Relaxed surfaces of Zn2AgInS4 (I-4)

Miller indices refer to the conventional cell with roughly a = 5.7 Å, c = 11.1 Å. A slab's termination, or an adsorbate's site, needn't be the most stable one. Unless it was free, the lattice is the bulk crystal's, which may come from another functional.

A (102) slab (6 Ag, 6 In, 24 S and 12 Zn atoms), relaxed in r2SCAN with the first 16 atoms held:
48
Lattice="5.6083 0 0 0 15.7962 0 0 0 24.477" pbc="T T F"
S 1.429 0.076 11.149
Zn 2.804 1.958 11.262
S 1.547 3.924 11.292
Zn 2.804 5.907 11.262
Ag 2.804 9.856 11.262
S 1.257 11.861 11.254
In 2.804 13.805 11.262
S 1.375 7.767 11.354
S 4.234 5.983 13.123
S 4.061 1.971 13.228
In 0 3.916 13.237
Zn 0 7.865 13.237
Zn 0 11.814 13.237
Ag 0 15.763 13.237
S 4.352 9.831 13.267
S 4.179 13.674 13.328
S 1.577 4.122 6.877
S 1.117 0.125 7.203
S 1.281 11.687 7.238
S 1.455 7.897 7.314
Ag 2.351 13.836 7.725
In 2.396 2.049 7.807
Zn 2.498 5.948 7.787
Zn 2.448 9.922 7.864
Ag 0.252 3.931 9.038
S 4.273 9.982 9.217
Zn 0.099 11.899 9.161
Zn 0.006 15.742 9.224
S 4.147 5.866 9.331
In 5.579 7.907 9.3
S 4.329 13.812 9.295
S 4.249 1.929 9.408
S 1.427 11.864 15.119
Zn 2.777 2.014 15.217
S 1.319 7.788 15.16
S 1.655 15.748 15.183
S 1.416 3.889 15.264
In 2.819 9.795 15.27
Zn 2.86 13.668 15.285
Ag 3.099 5.911 15.493
In 5.249 15.776 16.525
Zn 5.29 4.014 16.744
Zn 5.241 7.722 16.735
Ag 5.179 11.665 16.79
S 4.141 2.059 17.122
S 4.063 13.84 17.249
S 4.065 9.562 17.357
S 4.421 5.832 17.611

A (110) slab (6 Ag, 6 In, 24 S and 12 Zn atoms), relaxed in r2SCAN:
48
Lattice="7.9313 0 0 0 11.1223 0 0 0 26.297" pbc="T T F"
S 5.866 7.363 6.811
S 1.809 1.664 6.905
Zn 1.901 10.952 8.028
Zn 5.947 9.056 8.256
In 6.022 5.754 8.518
Zn 1.954 2.796 8.781
S 3.953 10.03 8.926
S 0.139 9.676 9.033
S 3.933 4.225 9.122
S 0.075 4.309 9.178
Ag 6.032 2.847 9.608
Ag 2.478 8.257 9.665
S 2.044 1.448 10.926
S 5.979 6.728 10.953
Zn 3.876 11.077 10.993
In 0.084 11.034 11.095
S 5.871 1.155 11.328
In 3.956 5.304 11.349
Zn 7.872 5.324 11.254
S 1.878 6.666 11.352
S 3.809 9.577 12.854
Zn 1.969 8.163 13.123
Ag 5.929 8.207 13.121
S 0.128 9.58 13.127
Ag 2.002 2.645 13.176
Zn 5.963 2.602 13.174
S 7.804 4.019 13.17
S 4.122 4.015 13.443
S 6.054 1.105 14.945
In 3.975 10.866 14.948
S 2.06 6.716 14.969
Zn 0.06 10.885 15.043
In 7.847 5.473 15.202
S 1.952 1.167 15.344
Zn 4.056 5.516 15.304
S 5.887 7.009 15.371
Ag 5.453 2.696 16.632
Ag 1.899 8.408 16.689
S 7.856 9.87 17.119
S 3.999 9.786 17.175
S 7.793 4.115 17.264
S 3.979 4.469 17.371
Zn 5.977 8.357 17.516
In 1.91 0.192 17.779
Zn 1.985 3.495 18.041
Zn 6.03 5.39 18.269
S 6.123 7.225 19.392
S 2.066 1.802 19.486

A (103) slab (8 Ag, 8 In, 32 S and 16 Zn atoms), relaxed in r2SCAN with the first 22 atoms held:
64
Lattice="10.4671 0 0 3.005 10.8066 0 0 0 26.771" pbc="T T F"
S 6.749 2.461 11.36
S 8.252 7.864 11.36
Zn 8.138 0.648 11.839
Zn 9.64 6.051 11.839
S 10.326 1.344 12.253
S 11.829 6.747 12.253
Zn 2.904 5.013 12.612
Zn 4.407 10.417 12.612
S 3.525 0.503 13.066
S 5.028 5.907 13.066
Ag 6.635 3.976 13.386
Ag 8.138 9.379 13.386
S 8.946 4.94 13.77
S 10.448 10.343 13.77
In 10.366 2.939 14.159
In 11.869 8.342 14.159
S 2.242 3.714 14.452
S 3.744 9.117 14.452
Zn 3.63 1.901 14.932
Zn 5.133 7.304 14.932
S 5.819 2.597 15.346
S 7.321 8 15.346
S 7.646 2.657 7.46
S 9.016 7.956 7.468
S 0.835 1.106 7.917
Ag 5.691 1.423 7.907
S 2.325 6.456 7.961
In 10.417 6.309 8.409
In 8.966 0.895 8.477
S 5.856 5.611 9.052
S 4.263 0.066 9.206
Zn 3.643 5.124 9.179
Zn 4.998 10.492 9.162
Zn 8.833 9.06 9.418
Zn 7.326 3.862 9.483
S 9.553 4.6 9.979
S 11.044 10.013 9.974
Ag 11.069 2.499 10.074
Ag 12.572 7.89 10.06
S 2.883 3.615 10.685
S 4.379 9.002 10.71
In 4.423 1.704 11.136
In 5.943 7.043 11.066
Zn 7.347 0.887 15.707
Zn 8.799 6.257 15.765
S 9.533 1.674 16.121
S 11.025 7.061 16.101
S 2.907 0.728 16.811
Ag 2.04 5.007 16.784
S 4.357 6.16 16.798
Ag 3.561 10.422 16.8
In 5.918 4.262 17.3
In 7.336 9.492 17.381
S 9.766 10.256 17.486
Zn 9.829 3.407 17.608
S 8.237 5.037 17.641
Zn 11.475 8.668 17.649
Zn 2.945 2.506 18.302
Zn 4.549 7.899 18.382
Ag 6.081 1.274 18.827
S 1.187 3.79 18.782
S 2.764 9.19 18.821
S 4.884 3.24 19.3
S 6.521 8.374 19.301

A (105) slab (5 Ag, 5 In, 20 S and 10 Zn atoms), relaxed in r2SCAN with the first 17 atoms held:
40
Lattice="5.6083 0 0 -2.8042 15.0834 0 0 0 26.0271" pbc="T T F"
Zn 2.804 13.971 11.073
S -1.547 9.579 11.336
Zn 2.804 5.126 11.59
S 4.179 0.563 11.888
In 0 11.364 12.107
S 1.547 6.922 12.39
Ag 0 2.519 12.624
S -1.375 13.31 12.815
Zn 2.804 8.758 13.141
S 4.061 4.366 13.403
Zn 0 14.996 13.658
S 1.375 10.433 13.956
In 0 6.151 14.175
S 1.547 1.709 14.457
Ag 2.804 12.389 14.692
S -1.375 8.097 14.882
Zn 2.804 3.545 15.209
S 1.14 4.939 7.111
S 4.048 2.429 8.147
In 2.282 6.556 8.39
S 1.486 8.847 8.403
Zn -0.048 0.978 8.504
Zn -0.112 4.234 8.847
S -1.395 14.703 9.262
S 4.17 5.914 9.857
Zn 2.431 10.214 9.887
In 2.755 1.591 10.155
S 1.431 12.211 10.249
Ag 0.199 7.866 10.383
S 1.324 3.508 10.707
Zn -0.356 10.131 15.405
S 1.226 14.214 15.44
Ag 2.708 6.743 16.033
S 1.129 5.047 16.068
In -0.115 1.06 16.292
S -1.426 11.479 16.72
Zn -0.553 13.539 16.771
S 4.223 3.037 16.991
Ag 2.64 1.549 17.889
S -1.766 14.919 18.116
